Relaxed structures from a DFT study of gaseous AsOBr3; name: tribromooxoarsenic

They can include metastable forms and fragments. An ion may have rearranged or come apart. Learned potentials proposed many of the starting structures.

The neutral form of AsOBr3 (1 As, 3 Br and 1 O atoms, singlet), relaxed in ωB97X-D3(BJ):
5
pbc="F F F"
As -0.181 -0.104 -0.149
O -1.311 -0.752 -1.079
Br 1.899 -0.045 -1.065
Br -0.558 2.056 0.454
Br 0.151 -1.155 1.84

The cation of AsOBr3 (1 As, 3 Br and 1 O atoms, charge +1, doublet), relaxed in ωB97X-D3(BJ):
5
pbc="F F F"
As -0.012 0.012 -0.039
O -1.215 -0.72 -1.056
Br 1.956 -0.035 -1.046
Br -0.594 2.092 0.438
Br -0.135 -1.349 1.703

The anion of AsOBr3 (1 As, 3 Br and 1 O atoms, charge -1, doublet), relaxed in ωB97X-D3(BJ):
5
pbc="F F F"
As -0.115 -0.063 -0.083
O -1.339 -0.713 -0.908
Br 1.962 -0.243 -1.467
Br -0.655 2.323 0.396
Br 0.148 -1.305 2.062
